Relaxed surfaces of LaK3O6 (P213)

Miller indices refer to the conventional cell with roughly a = 8.5 Å. A slab's termination, or an adsorbate's site, needn't be the most stable one. Unless it was free, the lattice is the bulk crystal's, which may come from another functional.

A (100) slab (24 K, 8 La and 48 O atoms), relaxed in r2SCAN with the first 40 atoms held:
80
Lattice="8.5838 0 0 0 8.5838 0 0 0 31.6254" pbc="T T F"
O 8.511 2.364 12.125
La 8.175 4.701 12.112
K 0.275 8.309 12.246
O 1.928 4.687 12.448
O 5.883 6.749 12.48
O 1.591 6.127 12.561
O 6.22 8.188 12.594
K 4.566 4.566 12.795
O 4.219 1.928 12.916
La 3.883 8.175 12.93
O 6.749 4.251 14.112
K 6.936 1.647 14.168
K 1.799 2.493 14.319
O 4.333 1.591 14.356
O 8.188 4.365 14.449
O 0.395 0.073 14.885
O 4.251 5.883 14.978
K 6.785 6.785 15.014
K 1.647 5.939 15.165
O 1.835 8.543 15.222
La 4.701 3.883 16.404
O 4.365 6.22 16.417
K 4.017 0.275 16.538
O 2.364 3.897 16.739
O 6.993 1.835 16.772
O 6.656 0.395 16.886
O 2.701 2.457 16.853
K 8.309 4.017 17.087
La 0.409 0.409 17.222
O 0.073 6.656 17.208
O 6.127 4.333 18.404
K 5.939 6.936 18.46
K 2.493 6.091 18.611
O 8.543 6.993 18.648
O 4.687 4.219 18.74
O 3.897 8.511 19.177
K 6.091 1.799 19.306
O 0.041 2.701 19.27
O 2.457 0.041 19.514
K 2.645 2.645 19.457
K 7.768 6.298 7.225
O 7.304 3.305 7.462
O 5.144 6.109 7.61
K 3.752 8.504 7.719
O 6.608 2.097 8.019
O 0.911 8.167 8.041
O 2.851 2.324 8.109
La 4.932 4.049 8.076
O 2.245 3.664 8.378
La 0.404 1.875 8.467
O 8.477 8.121 9.144
K 2.313 6.341 9.843
K 5.976 7.047 9.934
O 6.149 4.406 10.334
O 4.662 4.544 10.333
O 3.896 8.491 10.555
O 0.067 2.734 10.703
K 6.086 1.795 10.793
K 2.752 2.659 10.857
O 2.516 0.083 11.065
La 8.203 4.847 20.642
O 8.469 2.438 20.71
K 0.205 8.376 20.807
O 1.995 4.749 20.934
O 6.635 6.738 21.022
O 1.637 6.147 21.161
O 6.222 8.104 21.199
O 4.323 2.04 21.57
K 4.621 4.668 21.594
La 3.72 8.204 21.713
O 6.958 4.317 22.626
K 6.811 1.758 22.846
K 1.732 2.68 22.859
O 1.605 0.103 22.988
O 4.2 1.701 22.965
O 8.322 4.581 23.041
O 4.137 6.688 23.143
O 0.307 0.059 23.493
K 6.648 6.719 23.645
K 1.704 6.26 23.854

A (100) slab (24 K, 8 La and 48 O atoms), relaxed in r2SCAN with the first 40 atoms held:
80
Lattice="8.5838 0 0 0 8.5838 0 0 0 32.3712" pbc="T T F"
O 0.395 0.073 12.112
O 4.251 5.883 12.205
K 6.785 6.785 12.241
K 1.647 5.939 12.392
O 1.835 8.543 12.449
La 4.701 3.883 13.631
O 4.365 6.22 13.644
K 4.017 0.275 13.765
O 6.993 1.835 13.999
O 2.364 3.897 13.966
O 6.656 0.395 14.113
O 2.701 2.457 14.08
K 8.309 4.017 14.314
La 0.409 0.409 14.449
O 0.073 6.656 14.435
O 6.127 4.333 15.631
K 5.939 6.936 15.687
K 2.493 6.091 15.838
O 8.543 6.993 15.875
O 4.687 4.219 15.967
O 3.897 8.511 16.404
K 6.091 1.799 16.533
O 0.041 2.701 16.497
O 2.457 0.041 16.741
K 2.645 2.645 16.684
O 8.511 2.364 17.936
La 8.175 4.701 17.923
K 0.275 8.309 18.057
O 1.928 4.687 18.258
O 5.883 6.749 18.291
O 1.591 6.127 18.372
O 6.22 8.188 18.405
K 4.566 4.566 18.606
O 4.219 1.928 18.727
La 3.883 8.175 18.74
O 6.749 4.251 19.923
K 6.936 1.647 19.979
K 1.799 2.493 20.13
O 4.333 1.591 20.167
O 8.188 4.365 20.259
K 6.101 1.322 7.791
K 1.959 2.624 7.791
O 7.925 3.177 7.786
O 3.752 0.503 7.895
O 2.432 0.264 8.485
O 8.161 2.389 9.04
K 0.302 8.297 9.446
La 7.973 4.711 9.558
O 5.928 6.677 9.554
O 1.395 6.014 9.705
O 1.731 4.568 9.775
O 6.329 8.082 9.834
K 4.346 4.636 10.026
O 4.475 2.005 10.148
La 3.98 8.303 10.104
K 6.924 1.652 11.398
O 4.341 1.715 11.603
K 1.793 2.46 11.567
O 6.67 4.263 11.636
O 8.144 4.092 11.774
O 0.44 8.384 20.597
O 1.913 8.555 20.735
O 4.242 6.007 20.768
K 6.791 6.752 20.805
K 1.66 5.944 20.973
O 4.109 6.297 22.223
K 4.238 0.344 22.345
La 4.604 4.011 22.267
O 2.254 3.79 22.537
O 6.853 0.276 22.596
O 7.189 1.723 22.666
La 0.611 0.419 22.813
O 2.656 2.385 22.818
K 8.282 4.005 22.925
O 0.423 6.681 23.331
O 6.152 4.556 23.886
O 4.832 4.795 24.477
K 2.483 5.613 24.58
K 6.625 6.916 24.581
O 0.659 7.469 24.586

A (110) slab (24 K, 8 La and 48 O atoms), relaxed in r2SCAN with the first 30 atoms held:
80
Lattice="8.5838 0 0 0 12.1393 0 0 0 27.6907" pbc="T T F"
K 6.936 3.035 11.77
O 4.333 2.862 11.862
K 2.493 9.104 11.984
K 4.017 0.388 12.475
K 1.799 3.526 12.475
La 8.175 6.648 12.475
K 5.939 9.81 12.475
O 8.543 9.717 12.647
O 1.928 6.401 12.703
O 6.656 0.228 12.806
K 4.566 6.07 12.863
La 0.409 0 13.053
O 6.749 4.916 13.571
O 6.993 1.326 13.744
O 1.591 7.338 13.801
O 8.188 4.758 13.89
O 3.897 10.416 14.095
O 2.701 1.709 14.241
O 5.883 7.836 14.183
O 2.457 10.258 14.413
La 4.701 3.035 14.931
K 0.275 9.104 15.121
O 2.364 2.807 15.178
O 4.251 5.457 15.337
O 6.22 8.773 15.282
K 8.309 2.647 15.51
K 1.647 5.365 15.51
La 3.883 8.526 15.51
K 6.091 11.648 15.51
K 6.785 6.07 16.001
O 2.649 8.196 8.086
O 6.04 1.986 8.203
O 3.762 4.21 8.16
O 2.454 3.723 8.404
K 8.576 8.134 8.402
O 6.704 9.764 8.385
K 0.087 3.117 8.72
La 4.71 9.42 8.783
O 4.135 11.8 9.33
O 2.311 8.733 9.367
La 3.998 2.268 9.489
O 6.313 2.616 9.463
K 5.975 5.413 9.46
K 1.528 11.296 9.47
K 2.563 6.028 9.788
K 6.834 12.017 9.796
O 8.536 6.19 10.079
O 4.268 10.96 10.55
O 4.897 7.663 10.608
O 8.483 4.924 10.779
O 0.423 1.358 11.014
O 4.138 4.09 11.079
O 6.169 7.392 11.202
O 1.839 1.027 11.284
O 0.123 10.483 11.416
O 0.049 12.065 15.851
K 2.682 12.134 16.233
O 6.15 2.007 16.587
O 4.339 4.709 16.623
O 0.29 10.983 16.847
O 4.74 1.698 16.928
O 4.15 10.154 17.196
O 0.511 7.287 17.423
O 8.473 4.124 17.641
K 2.459 3.174 17.842
O 4.137 8.843 17.874
O 1.776 6.87 18.092
K 6.687 9.271 18.204
La 8.31 0.66 18.332
K 5.871 3.565 18.494
K 1.701 9.568 18.453
O 6.424 6.242 18.602
O 2.134 1.013 18.828
O 8.507 3.474 18.99
K 4.077 6.75 19.066
La 8.563 5.853 19.206
K 4.365 11.909 19.245
O 6.861 11.698 19.25
O 1.689 11.928 19.473
O 6.624 6.946 19.901

A (111) slab (36 K, 12 La and 72 O atoms), relaxed in r2SCAN with the first 50 atoms held:
120
Lattice="12.1393 0 0 6.0697 10.513 0 0 0 30.3467" pbc="T T F"
O 11.808 4.947 12.073
O 14.091 7.753 12.073
O 10.519 8.326 12.073
K 0 0 12.615
O 10.871 4.038 12.776
O 15.347 7.395 12.776
O 10.201 9.593 12.776
K 3.423 1.528 13.094
K 9.104 2.201 13.094
K 5.681 6.784 13.094
K 12.139 7.009 13.728
O 5.897 1.432 13.776
O 7.951 4.391 13.776
O 4.361 4.69 13.776
K 12.844 3.097 14.203
K 8.399 8.354 14.203
K 15.174 9.575 14.203
O 7.153 0.889 14.347
O 3.263 3.874 14.347
O 7.793 5.751 14.347
O 1.643 0.685 14.888
O 10.724 1.08 14.888
O 5.842 8.748 14.888
K 6.07 3.504 15.355
La 9.683 4.923 15.494
La 15.174 5.924 15.494
La 11.561 10.179 15.494
O 12.752 5.323 15.566
O 10.373 7.321 15.566
O 13.293 8.382 15.566
O 11.043 2.164 15.848
O 16.883 8.481 15.848
O 8.492 10.38 15.848
La 0 0 16.438
O 13.531 4.691 16.657
O 9.436 6.962 16.657
O 13.451 9.373 16.657
K 8.613 1.469 16.769
K 3.035 2.319 16.769
K 6.561 6.725 16.769
O 5.738 1.443 17.029
O 8.021 4.248 17.029
O 4.45 4.822 17.029
K 12.139 7.009 17.571
O 4.801 0.533 17.732
O 9.277 3.891 17.732
O 4.131 6.089 17.732
K 11.751 3.28 18.05
K 15.562 8.537 18.05
K 9.104 9.209 18.05
K 9.868 4.886 7.995
K 15.114 6.103 7.995
K 11.436 10.037 7.995
K 0 0 8.349
O 10.782 2.444 8.486
O 16.772 8.116 8.486
O 8.865 10.467 8.486
O 12.228 4.89 8.878
O 10.26 7.991 8.878
O 13.93 8.145 8.878
K 8.446 1.491 9.015
K 3.138 2.453 9.015
K 6.625 6.569 9.015
O 13.437 4.432 9.405
O 9.259 7.173 9.405
O 13.722 9.421 9.405
O 5.788 1.652 9.765
O 7.815 4.186 9.765
O 4.607 4.675 9.765
La 11.58 3.01 10.424
K 12.139 7.009 10.379
La 15.882 8.524 10.424
La 8.956 9.492 10.424
O 10.375 0.515 10.672
O 1.329 1.27 10.672
O 6.506 8.727 10.672
O 4.763 1.497 10.824
O 8.462 3.376 10.824
O 4.984 5.64 10.824
La 6.07 3.504 11.225
O 9.567 0.051 11.777
O 1.33 2.202 11.777
K 14.711 4.966 11.782
K 9.084 5.803 11.782
O 7.312 8.26 11.777
K 12.623 10.257 11.782
O 1.716 1.01 18.622
O 10.407 0.981 18.622
O 6.086 8.522 18.622
K 6.07 3.504 18.684
O 9.196 0.422 19.198
O 1.837 2.338 19.198
O 7.176 7.753 19.198
K 14.483 4.898 19.266
K 9.139 6.034 19.266
K 12.796 10.094 19.266
O 11.793 5.272 19.724
O 13.816 7.577 19.724
O 10.809 8.176 19.724
K 0 0 20.443
La 3.65 1.304 20.447
La 9.185 2.509 20.447
La 5.374 6.699 20.447
O 6.555 1.816 20.606
O 4.365 3.928 20.606
O 7.289 4.768 20.606
O 11.04 4.881 20.951
O 14.532 7.121 20.951
O 10.846 9.024 20.951
La 12.139 7.009 21.192
O 7.41 1.28 21.621
O 3.473 3.456 21.621
O 7.326 5.777 21.621
O 2.299 0.557 21.759
O 10.507 1.712 21.759
O 5.403 8.243 21.759
K 12.864 2.767 22.017
K 8.104 8.502 22.017
K 15.451 9.757 22.017
K 6.07 3.504 22.55

A (111) slab (36 K, 12 La and 72 O atoms), relaxed in r2SCAN with the first 50 atoms held:
120
Lattice="12.1393 0 0 6.0697 10.513 0 0 0 30.3467" pbc="T T F"
O 11.808 4.947 12.073
O 14.091 7.753 12.073
O 10.519 8.326 12.073
K 0 0 12.615
O 10.871 4.038 12.776
O 15.347 7.395 12.776
O 10.201 9.593 12.776
K 3.423 1.528 13.094
K 9.104 2.201 13.094
K 5.681 6.784 13.094
K 12.139 7.009 13.728
O 5.897 1.432 13.776
O 7.951 4.391 13.776
O 4.361 4.69 13.776
K 12.844 3.097 14.203
K 8.399 8.354 14.203
K 15.174 9.575 14.203
O 7.153 0.889 14.347
O 3.263 3.874 14.347
O 7.793 5.751 14.347
O 1.643 0.685 14.888
O 10.724 1.08 14.888
O 5.842 8.748 14.888
K 6.07 3.504 15.355
La 9.683 4.923 15.494
La 15.174 5.924 15.494
La 11.561 10.179 15.494
O 12.752 5.323 15.566
O 10.373 7.321 15.566
O 13.293 8.382 15.566
O 11.043 2.164 15.848
O 16.883 8.481 15.848
O 8.492 10.38 15.848
La 0 0 16.438
O 13.531 4.691 16.657
O 9.436 6.962 16.657
O 13.451 9.373 16.657
K 8.613 1.469 16.769
K 3.035 2.319 16.769
K 6.561 6.725 16.769
O 5.738 1.443 17.029
O 8.021 4.248 17.029
O 4.45 4.822 17.029
K 12.139 7.009 17.571
O 4.801 0.533 17.732
O 9.277 3.891 17.732
O 4.131 6.089 17.732
K 11.751 3.28 18.05
K 15.562 8.537 18.05
K 9.104 9.209 18.05
K 9.924 4.944 8.018
K 15.035 6.122 8.018
K 11.459 9.959 8.018
K 0 0 8.352
O 10.8 2.456 8.492
O 16.751 8.125 8.492
O 8.866 10.445 8.492
O 12.309 4.933 8.878
O 10.257 7.9 8.878
O 13.852 8.193 8.878
K 8.454 1.519 8.994
K 3.158 2.433 8.994
K 6.597 6.562 8.994
O 13.482 4.4 9.427
O 9.209 7.15 9.427
O 13.727 9.476 9.427
O 5.791 1.654 9.773
O 7.812 4.189 9.773
O 4.606 4.671 9.773
La 11.601 3.016 10.405
K 12.139 7.009 10.417
La 15.867 8.539 10.405
La 8.951 9.472 10.405
O 10.342 0.535 10.685
O 1.362 1.289 10.685
O 6.505 8.689 10.685
O 4.769 1.5 10.828
O 8.456 3.38 10.828
O 4.984 5.633 10.828
La 6.07 3.504 11.237
O 9.587 0.029 11.81
O 1.301 2.196 11.81
K 14.712 4.958 11.788
K 9.078 5.806 11.788
O 7.321 8.288 11.81
K 12.629 10.261 11.788
O 1.724 1.007 18.625
O 10.406 0.989 18.625
O 6.08 8.517 18.625
K 6.07 3.504 18.69
O 9.199 0.419 19.2
O 1.833 2.337 19.2
O 7.177 7.757 19.2
K 14.481 4.9 19.272
K 9.142 6.035 19.272
K 12.795 10.091 19.272
O 11.797 5.273 19.722
O 13.814 7.58 19.722
O 10.808 8.173 19.722
K 0 0 20.441
La 3.652 1.313 20.456
La 9.176 2.506 20.456
La 5.381 6.693 20.456
O 6.512 1.797 20.616
O 4.37 3.975 20.616
O 7.327 4.741 20.616
O 11.048 4.877 20.951
O 14.531 7.129 20.951
O 10.839 9.019 20.951
La 12.139 7.009 21.193
O 7.396 1.275 21.617
O 3.476 3.471 21.617
O 7.338 5.768 21.617
O 2.302 0.566 21.766
O 10.499 1.71 21.766
O 5.409 8.237 21.766
K 12.859 2.77 22.017
K 8.109 8.505 22.017
K 15.45 9.751 22.017
K 6.07 3.504 22.549

A (210) slab (36 K, 12 La and 72 O atoms), relaxed in r2SCAN with the first 42 atoms held:
120
Lattice="8.5838 0 0 0 19.194 0 0 0 26.7907" pbc="T T F"
La 3.883 18.645 11.293
La 8.175 10.146 11.659
O 2.701 4.901 11.772
K 4.566 9.474 11.844
O 1.928 9.839 11.797
O 0.073 14.139 11.848
K 2.493 12.631 11.97
O 6.749 8.156 12.151
K 6.091 2.413 12.28
O 8.188 7.905 12.404
O 1.835 16.76 12.647
O 0.395 17.112 12.599
K 5.939 13.145 12.659
La 4.701 5.941 12.847
O 8.543 13.002 12.793
O 2.364 5.647 13.009
K 2.645 2.656 13.105
O 0.041 2.849 13.071
O 1.591 10.381 13.135
K 8.309 5.39 13.273
O 4.219 0.509 13.377
O 8.511 1.411 13.414
K 4.017 15.724 13.518
O 5.883 10.732 13.655
O 4.333 18.264 13.72
K 6.936 18.457 13.686
O 6.656 15.466 13.782
La 0.409 15.172 13.944
O 4.251 8.111 13.998
O 6.127 4.353 14.143
K 1.647 7.968 14.132
O 4.687 4.001 14.192
O 3.897 13.208 14.387
K 1.799 18.7 14.51
O 2.457 12.958 14.64
K 6.785 8.482 14.821
O 4.365 6.974 14.943
K 0.275 11.639 14.946
O 6.22 11.274 14.994
O 6.993 16.212 15.018
La 3.883 10.968 15.132
La 8.175 2.468 15.498
O 7.711 0.948 7.618
O 1.263 17.714 7.687
O 3.252 12.914 7.8
O 6.164 15.948 7.778
K 1.749 1.162 7.919
K 3.695 16.944 7.891
La 7.596 17.894 8.394
O 1.732 3.752 8.459
K 5.645 2 8.728
K 6.108 10.017 8.673
O 7.119 15.416 8.791
O 1.2 5.048 8.969
K 8.509 13.095 9.032
O 2.557 13.422 9.018
O 8.052 1.153 9.055
K 2.612 10.602 9.058
La 4.866 13.923 9.116
O 1.353 17.867 9.172
K 3.827 5.074 9.304
O 0.016 10.595 9.337
O 5.386 18.613 9.399
O 8.465 9.131 9.539
O 4.43 8.003 9.562
K 6.924 6.921 9.839
O 6.655 3.891 10.007
O 6.263 12.21 10.105
La 0.397 3.408 10.282
O 4.838 11.82 10.335
K 1.637 15.54 10.346
O 4.228 16.077 10.405
K 1.842 7.304 10.604
O 6.237 18.573 10.625
O 3.767 1.756 10.674
O 4.45 7.1 10.749
O 2.357 1.329 10.821
K 0.3 0.021 11.193
O 7.115 4.697 11.153
O 4.202 14.812 11.191
K 6.727 15.979 11.292
K 2.435 5.134 15.498
K 4.592 1.899 15.598
O 8.493 6.302 15.6
O 2.823 16.416 15.638
O 6.649 0.591 15.97
O 0.158 14.013 16.042
O 8.059 0.163 16.117
O 1.945 2.54 16.166
K 6.134 13.809 16.187
O 8.52 5.037 16.385
K 5.929 5.574 16.445
O 0.546 9.294 16.455
La 4.689 17.705 16.509
O 1.971 8.903 16.686
O 2.363 17.223 16.783
K 2.632 14.193 16.952
O 0.138 13.111 17.228
O 4.173 11.982 17.252
O 1.094 2.5 17.392
O 4.308 10.518 17.453
K 8.119 16.039 17.487
O 5.644 3.247 17.618
O 3.76 0.766 17.736
La 0.574 7.19 17.674
K 6.904 10.511 17.733
O 6.849 7.691 17.773
K 4.217 8.018 17.759
O 5.492 16.065 17.822
O 2.827 5.698 18
K 1.816 11.096 18.117
K 1.353 19.113 18.063
O 6.024 17.361 18.331
La 3.304 3.219 18.396
K 6.041 0.757 18.872
K 7.987 4.169 18.9
O 1.872 5.165 19.012
O 7.544 8.199 18.991
O 5.555 3.4 19.103
O 3.419 0.971 19.173
